Relaxed structures from a DFT study of Mo on W's site at the 1/2⟨111⟩ edge dislocation in W (Im-3m)

They can include metastable forms and reference structures, such as a clean host or a free molecule. Learned potentials proposed many of the starting structures, and made any amorphous part.

The defect in the dipole's cell (MoW608), relaxed in PBEsol with the first 427 atoms held:
609
Lattice="39.8148 0 0 0.4843 31.2347 -2.5757 0 0 7.7272" pbc="T T T"
W 0.711 15.689 -1.291
W 3.355 15.82 -1.294
W 16.659 15.759 -1.286
W 6.01 15.929 -1.294
W 14.012 15.882 -1.284
W 8.679 15.984 -1.291
W 11.351 15.967 -1.287
W 0.592 20.234 -1.29
W 3.272 20.339 -1.292
W 16.762 20.297 -1.286
W 5.967 20.417 -1.292
W 11.377 20.444 -1.288
W 14.076 20.389 -1.286
W 8.672 20.455 -1.29
W 0.388 24.712 -1.285
W 3.152 24.807 -1.289
W 16.925 24.777 -1.291
W 5.909 24.88 -1.291
W 8.663 24.918 -1.29
W 11.415 24.911 -1.289
W 14.168 24.861 -1.289
W 22.781 28.905 -1.29
W 19.92 29.047 -1.291
W 37.164 28.962 -1.287
W 40.011 29.091 -1.287
W 3.028 29.21 -1.289
W 17.08 29.177 -1.29
W 5.849 29.31 -1.29
W 14.257 29.289 -1.29
W 8.653 29.368 -1.291
W 11.45 29.361 -1.29
W 5.374 9.097 -0.057
W 7.901 9.272 -0.063
W 0.574 0.068 -0.001
W 17.627 0.074 -0.002
W 3.426 0.197 -0.001
W 14.772 0.211 -0.003
W 6.273 0.311 -0.003
W 11.928 0.324 0
W 9.102 0.365 -0.002
W 26.237 4.12 -0.001
W 29.012 4.095 0
W 31.789 4.123 0.001
W 23.455 4.192 0
W 34.573 4.195 0
W 20.657 4.295 0.002
W 37.372 4.295 -0.003
W 0.37 4.408 -0.006
W 17.84 4.415 0.005
W 3.21 4.536 -0.01
W 14.991 4.553 0.006
W 6.105 4.687 -0.01
W 12.079 4.715 -0.001
W 9.093 4.819 0
W 23.569 8.638 -0.002
W 26.292 8.576 -0.002
W 29.019 8.553 -0.001
W 31.748 8.574 0.001
W 34.474 8.634 0.002
W 20.855 8.729 0.001
W 37.193 8.722 -0.002
W 18.154 8.838 0.008
W 39.901 8.827 -0.008
W 2.76 8.949 -0.023
W 15.489 8.968 0.026
W 10.375 9.293 0.041
W 18.364 13.384 -0.001
W 39.701 13.363 0
W 2.523 13.502 -0.004
W 15.731 13.528 0.002
W 5.157 13.643 -0.005
W 7.801 13.742 -0.004
W 13.098 13.666 0.002
W 10.452 13.753 0
W 2.43 18.047 -0.005
W 5.097 18.148 -0.005
W 15.82 18.071 0.002
W 7.779 18.21 -0.003
W 10.468 18.217 0
W 13.151 18.166 0.002
W 2.308 22.552 -0.002
W 5.031 22.632 -0.004
W 15.933 22.578 -0.001
W 7.758 22.681 -0.003
W 10.486 22.687 -0.001
W 13.212 22.651 0
W 18.875 26.91 -0.005
W 39.164 26.873 0.003
W 2.158 26.983 0
W 16.072 27.02 -0.002
W 4.952 27.076 -0.002
W 7.733 27.134 -0.003
W 10.508 27.145 -0.002
W 13.285 27.104 -0.001
W 27.611 30.897 -0.001
W 30.434 30.887 0.001
W 24.773 30.992 0
W 33.269 30.965 0
W 21.919 31.124 0
W 36.119 31.087 -0.002
W 38.972 31.217 -0.001
W 12.895 9.13 0.063
W 7.845 6.914 1.249
W 25.276 1.925 1.288
W 28.078 1.872 1.288
W 30.875 1.887 1.288
W 22.458 2.027 1.288
W 33.685 1.962 1.288
W 36.509 2.071 1.286
W 19.623 2.152 1.289
W 39.346 2.193 1.285
W 2.385 2.325 1.284
W 16.77 2.29 1.288
W 13.895 2.44 1.286
W 5.261 2.468 1.286
W 8.141 2.579 1.282
W 11.014 2.568 1.288
W 28.098 6.325 1.287
W 30.85 6.332 1.288
W 22.591 6.436 1.289
W 25.346 6.362 1.287
W 33.605 6.383 1.288
W 19.829 6.534 1.292
W 36.365 6.465 1.286
W 17.058 6.646 1.3
W 39.13 6.564 1.281
W 2.091 6.674 1.271
W 4.908 6.789 1.259
W 14.248 6.765 1.31
W 11.331 6.902 1.325
W 36.219 10.936 1.29
W 20.054 11.022 1.287
W 38.894 11.047 1.287
W 17.401 11.149 1.293
W 1.731 11.175 1.279
W 4.355 11.326 1.27
W 14.775 11.3 1.302
W 6.958 11.479 1.267
W 9.565 11.543 1.288
W 12.173 11.461 1.306
W 1.592 15.734 1.284
W 17.539 15.714 1.289
W 14.896 15.844 1.292
W 4.239 15.86 1.281
W 12.24 15.945 1.29
W 6.899 15.955 1.283
W 9.57 15.986 1.287
W 1.483 20.271 1.284
W 17.653 20.261 1.288
W 4.169 20.369 1.283
W 6.868 20.435 1.285
W 12.278 20.431 1.289
W 14.973 20.361 1.29
W 9.574 20.457 1.287
W 1.309 24.746 1.289
W 17.845 24.745 1.283
W 4.072 24.835 1.286
W 15.086 24.836 1.286
W 6.828 24.898 1.285
W 9.58 24.921 1.286
W 12.332 24.899 1.287
W 35.253 28.87 1.289
W 20.871 29.001 1.285
W 38.115 29.006 1.289
W 1.141 29.131 1.288
W 18.025 29.135 1.285
W 3.97 29.246 1.286
W 6.786 29.336 1.285
W 12.383 29.343 1.285
W 15.196 29.255 1.286
W 9.586 29.374 1.285
W 3.644 8.994 2.544
W 6.228 9.16 2.504
W 8.746 9.3 2.54
W 18.579 0.028 2.575
W 1.525 0.112 2.575
W 4.377 0.238 2.574
W 15.724 0.166 2.573
W 7.218 0.338 2.571
W 12.874 0.291 2.574
W 10.042 0.362 2.574
W 27.163 4.106 2.575
W 29.937 4.099 2.576
W 32.716 4.143 2.576
W 24.384 4.164 2.575
W 35.505 4.226 2.575
W 21.591 4.258 2.577
W 38.308 4.331 2.572
W 1.313 4.449 2.568
W 18.781 4.373 2.579
W 15.946 4.505 2.583
W 4.167 4.583 2.566
W 7.089 4.737 2.574
W 13.058 4.661 2.581
W 10.076 4.81 2.566
W 24.476 8.614 2.573
W 27.2 8.563 2.574
W 29.928 8.555 2.576
W 32.656 8.59 2.577
W 21.758 8.696 2.575
W 35.381 8.661 2.577
W 19.052 8.8 2.581
W 38.098 8.755 2.572
W 0.982 8.865 2.564
W 16.375 8.921 2.593
W 13.754 9.07 2.625
W 11.222 9.255 2.642
W 19.244 13.339 2.574
W 37.936 13.276 2.577
W 0.766 13.408 2.574
W 16.608 13.479 2.577
W 3.401 13.55 2.571
W 13.976 13.623 2.578
W 6.037 13.683 2.571
W 11.336 13.732 2.577
W 8.685 13.758 2.573
W 0.66 17.966 2.572
W 16.705 18.033 2.577
W 3.317 18.084 2.57
W 14.043 18.138 2.578
W 5.99 18.174 2.571
W 8.675 18.219 2.573
W 11.364 18.205 2.576
W 0.498 22.487 2.577
W 16.838 22.548 2.574
W 3.215 22.581 2.572
W 14.12 22.63 2.576
W 5.939 22.653 2.572
W 8.667 22.688 2.573
W 11.395 22.68 2.575
W 19.814 26.871 2.57
W 40.102 26.911 2.577
W 3.09 27.016 2.574
W 17.005 26.986 2.572
W 5.88 27.1 2.573
W 8.658 27.144 2.573
W 11.433 27.137 2.574
W 14.212 27.08 2.574
W 28.553 30.881 2.576
W 31.377 30.904 2.578
W 25.72 30.953 2.575
W 34.218 31.004 2.575
W 22.871 31.078 2.576
W 37.07 31.13 2.574
W 20.015 31.216 2.575
W 3.022 6.712 3.841
W 5.87 6.835 3.829
W 5.223 11.382 3.842
W 7.826 11.514 3.846
W 26.212 1.9 3.864
W 29.01 1.869 3.864
W 31.81 1.906 3.864
W 23.399 1.989 3.863
W 34.625 1.996 3.863
W 20.57 2.109 3.864
W 37.454 2.111 3.861
W 0.48 2.236 3.86
W 17.724 2.243 3.864
W 3.342 2.372 3.86
W 14.856 2.39 3.862
W 6.223 2.512 3.862
W 11.973 2.532 3.86
W 9.099 2.584 3.859
W 26.263 6.345 3.862
W 29.015 6.322 3.863
W 31.768 6.345 3.864
W 23.51 6.408 3.863
W 34.524 6.407 3.863
W 20.75 6.499 3.866
W 37.286 6.497 3.86
W 0.238 6.599 3.854
W 17.984 6.607 3.872
W 15.193 6.724 3.884
W 8.96 6.919 3.85
W 12.319 6.864 3.899
W 20.943 10.983 3.861
W 37.113 10.971 3.865
W 18.283 11.105 3.866
W 39.78 11.088 3.86
W 2.609 11.222 3.852
W 15.648 11.246 3.874
W 13.041 11.413 3.883
W 10.437 11.53 3.874
W 39.646 15.643 3.862
W 18.419 15.668 3.863
W 2.473 15.778 3.858
W 15.778 15.802 3.867
W 5.124 15.897 3.857
W 13.127 15.916 3.867
W 7.788 15.974 3.86
W 10.46 15.981 3.864
W 2.377 20.306 3.859
W 15.868 20.331 3.865
W 5.068 20.395 3.859
W 7.77 20.447 3.861
W 13.178 20.412 3.865
W 10.476 20.453 3.863
W 18.767 24.71 3.857
W 39.28 24.678 3.868
W 2.231 24.778 3.863
W 16.005 24.808 3.861
W 4.99 24.859 3.861
W 7.746 24.911 3.861
W 10.498 24.919 3.862
W 13.25 24.882 3.862
W 36.209 28.917 3.865
W 21.824 28.954 3.861
W 39.063 29.049 3.864
W 18.971 29.092 3.86
W 2.086 29.171 3.863
W 16.137 29.217 3.861
W 4.91 29.28 3.861
W 13.319 29.319 3.861
W 7.72 29.356 3.861
W 10.518 29.371 3.861
W 16.676 0.12 5.149
W 5.325 0.277 5.149
W 13.822 0.253 5.149
W 8.161 0.356 5.148
W 36.438 4.259 5.149
W 39.246 4.369 5.146
W 2.259 4.491 5.142
W 5.133 4.634 5.141
W 11.078 4.768 5.137
W 25.384 8.593 5.149
W 39.001 8.79 5.146
W 1.873 8.905 5.135
W 4.513 9.043 5.108
W 7.064 9.223 5.073
W 20.125 13.295 5.148
W 1.645 13.455 5.149
W 4.278 13.598 5.146
W 6.918 13.717 5.147
W 1.544 18.008 5.147
W 4.206 18.118 5.146
W 6.884 18.195 5.147
W 17.742 22.515 5.148
W 4.122 22.608 5.147
W 6.848 22.669 5.148
W 17.939 26.949 5.147
W 6.806 27.119 5.148
W 9.583 27.148 5.149
W 15.141 27.052 5.149
W 39.438 0.025 5.15
W 2.475 0.155 5.151
W 10.984 0.347 5.151
W 25.311 4.14 5.151
W 28.088 4.098 5.151
W 30.863 4.108 5.152
W 22.524 4.224 5.152
W 33.644 4.167 5.151
W 19.72 4.334 5.154
W 16.896 4.459 5.158
W 14.028 4.606 5.156
W 8.095 4.783 5.159
W 28.11 8.556 5.15
W 30.838 8.562 5.152
W 33.565 8.611 5.153
W 22.663 8.666 5.15
W 36.287 8.69 5.151
W 19.952 8.763 5.154
W 17.263 8.878 5.163
W 14.616 9.017 5.187
W 12.057 9.2 5.225
W 9.556 9.3 5.156
W 38.819 13.319 5.152
W 17.486 13.431 5.151
W 14.854 13.577 5.154
W 12.218 13.703 5.154
W 9.568 13.762 5.15
W 17.589 17.992 5.153
W 14.932 18.106 5.154
W 9.572 18.221 5.15
W 12.259 18.189 5.153
W 1.403 22.52 5.151
W 15.027 22.606 5.151
W 9.577 22.69 5.15
W 12.304 22.668 5.151
W 38.225 26.834 5.155
W 1.223 26.947 5.152
W 4.022 27.047 5.15
W 12.358 27.123 5.15
W 26.667 30.92 5.15
W 29.493 30.878 5.151
W 32.322 30.931 5.152
W 23.822 31.034 5.152
W 35.168 31.045 5.15
W 20.968 31.17 5.151
W 38.021 31.173 5.15
W 27.145 1.883 6.44
W 29.943 1.875 6.44
W 32.746 1.932 6.439
W 24.338 1.955 6.439
W 35.567 2.032 6.438
W 21.515 2.067 6.44
W 18.675 2.197 6.44
W 38.399 2.151 6.436
W 1.431 2.28 6.436
W 15.814 2.339 6.439
W 4.301 2.42 6.437
W 12.933 2.49 6.436
W 7.182 2.55 6.436
W 10.057 2.582 6.439
W 27.181 6.332 6.438
W 29.933 6.325 6.439
W 24.428 6.383 6.439
W 32.686 6.362 6.44
W 35.444 6.435 6.438
W 21.671 6.467 6.441
W 38.208 6.53 6.435
W 1.163 6.636 6.426
W 18.907 6.569 6.446
W 3.961 6.749 6.413
W 6.849 6.882 6.393
W 21.835 10.947 6.436
W 38.005 11.008 6.439
W 0.849 11.131 6.433
W 19.167 11.063 6.44
W 16.523 11.196 6.447
W 3.483 11.273 6.424
W 6.089 11.435 6.417
W 8.694 11.537 6.429
W 16.128 6.685 6.456
W 13.293 6.811 6.466
W 10.273 6.922 6.451
W 13.906 11.357 6.457
W 11.304 11.501 6.455
W 19.299 15.622 -1.289
W 27.294 19.742 -1.305
W 29.901 19.706 -1.282
W 32.506 19.806 -1.268
W 24.692 19.887 -1.308
W 22.075 20.048 -1.298
W 35.113 19.968 -1.274
W 37.747 20.111 -1.284
W 19.43 20.181 -1.29
W 28.317 24.319 -1.303
W 25.302 24.432 -1.316
W 34.633 24.492 -1.264
W 22.468 24.558 -1.306
W 37.432 24.605 -1.277
W 19.689 24.674 -1.296
W 28.538 28.661 -1.289
W 31.412 28.692 -1.287
W 25.662 28.754 -1.286
W 34.294 28.821 -1.287
W 31.742 24.36 -1.243
W 26.542 22.044 -0.077
W 29.024 13.022 -0.001
W 31.712 13.048 0.002
W 23.664 13.138 -0.005
W 26.338 13.056 -0.004
W 34.39 13.124 0.003
W 37.052 13.235 0.002
W 21.007 13.252 -0.003
W 26.38 17.541 -0.004
W 29.028 17.482 -0.001
W 31.678 17.526 0.003
W 34.318 17.644 0.003
W 23.743 17.668 -0.005
W 21.112 17.813 -0.002
W 36.951 17.787 0.001
W 18.472 17.949 0.001
W 39.592 17.923 -0.002
W 29.043 21.941 -0.008
W 23.982 22.227 -0.038
W 34.083 22.198 0.042
W 36.723 22.336 0.015
W 21.335 22.366 -0.014
W 18.645 22.48 -0.005
W 39.41 22.451 0.004
W 27.517 26.476 0.012
W 30.498 26.458 -0.009
W 24.567 26.638 -0.006
W 33.461 26.606 0.008
W 21.7 26.784 -0.008
W 36.336 26.75 0.008
W 31.534 22.018 0.078
W 25.418 10.832 1.284
W 28.12 10.79 1.286
W 30.826 10.796 1.288
W 33.528 10.848 1.29
W 22.728 10.913 1.284
W 25.469 15.328 1.282
W 28.136 15.263 1.285
W 30.807 15.27 1.29
W 33.472 15.346 1.293
W 22.818 15.442 1.282
W 36.123 15.464 1.291
W 20.178 15.576 1.286
W 38.765 15.598 1.288
W 28.162 19.714 1.278
W 30.771 19.727 1.302
W 25.558 19.831 1.268
W 33.373 19.859 1.308
W 22.95 19.998 1.275
W 35.987 20.019 1.298
W 20.314 20.139 1.283
W 38.631 20.153 1.29
W 29.621 24.322 1.301
W 26.277 24.381 1.251
W 32.724 24.406 1.321
W 23.403 24.519 1.266
W 35.572 24.53 1.308
W 20.612 24.637 1.277
W 38.357 24.642 1.296
W 26.622 28.712 1.289
W 29.496 28.658 1.291
W 32.372 28.729 1.287
W 23.739 28.854 1.287
W 27.375 21.991 2.506
W 24.845 22.173 2.525
W 27.232 13.038 2.573
W 29.92 13.024 2.576
W 24.554 13.106 2.571
W 32.606 13.068 2.578
W 21.891 13.212 2.572
W 35.279 13.158 2.579
W 27.261 17.511 2.572
W 29.91 17.487 2.578
W 24.621 17.621 2.572
W 32.558 17.56 2.579
W 35.195 17.691 2.579
W 21.989 17.766 2.573
W 37.83 17.833 2.576
W 19.353 17.905 2.576
W 29.851 21.938 2.611
W 32.368 22.08 2.647
W 34.952 22.247 2.606
W 22.223 22.322 2.557
W 19.545 22.444 2.569
W 37.613 22.376 2.586
W 28.518 26.434 2.584
W 31.504 26.504 2.575
W 25.537 26.583 2.569
W 22.65 26.739 2.567
W 34.427 26.658 2.584
W 37.282 26.793 2.582
W 26.433 19.782 3.843
W 23.826 19.944 3.848
W 27.263 24.341 3.826
W 24.347 24.479 3.84
W 21.538 24.598 3.849
W 26.318 10.813 3.861
W 29.022 10.787 3.863
W 31.727 10.808 3.865
W 23.623 10.882 3.86
W 34.426 10.874 3.866
W 26.357 15.299 3.859
W 29.026 15.258 3.862
W 31.697 15.288 3.867
W 23.701 15.401 3.858
W 34.357 15.382 3.868
W 21.058 15.531 3.86
W 37.004 15.508 3.866
Mo 29.032 19.699 3.861
W 31.631 19.762 3.883
W 34.238 19.915 3.88
W 21.197 20.095 3.857
W 36.864 20.066 3.871
W 18.543 20.222 3.863
W 39.517 20.194 3.863
W 30.746 24.328 3.897
W 33.686 24.452 3.891
W 36.504 24.568 3.879
W 27.58 28.676 3.862
W 30.454 28.663 3.868
W 24.7 28.804 3.864
W 33.333 28.774 3.864
W 28.128 13.027 5.149
W 25.445 13.078 5.147
W 22.777 13.173 5.147
W 28.146 17.493 5.148
W 25.501 17.579 5.146
W 22.867 17.716 5.147
W 28.225 21.946 5.104
W 25.706 22.113 5.086
W 23.109 22.276 5.124
W 20.443 22.405 5.142
W 23.604 26.691 5.143
W 20.755 26.829 5.145
W 30.817 13.033 5.153
W 33.499 13.094 5.154
W 36.166 13.195 5.154
W 30.795 17.5 5.153
W 33.438 17.599 5.154
W 36.073 17.739 5.154
W 20.233 17.86 5.151
W 38.71 17.879 5.15
W 30.698 21.971 5.214
W 33.223 22.143 5.208
W 35.836 22.293 5.172
W 38.51 22.415 5.158
W 29.501 26.423 5.15
W 26.515 26.529 5.151
W 32.488 26.554 5.16
W 35.384 26.706 5.16
W 27.218 10.799 6.437
W 29.924 10.789 6.439
W 32.628 10.826 6.441
W 24.52 10.855 6.435
W 35.323 10.904 6.442
W 27.246 15.278 6.435
W 29.917 15.259 6.44
W 32.586 15.313 6.444
W 24.584 15.363 6.433
W 35.241 15.422 6.443
W 21.938 15.486 6.435
W 37.885 15.553 6.44
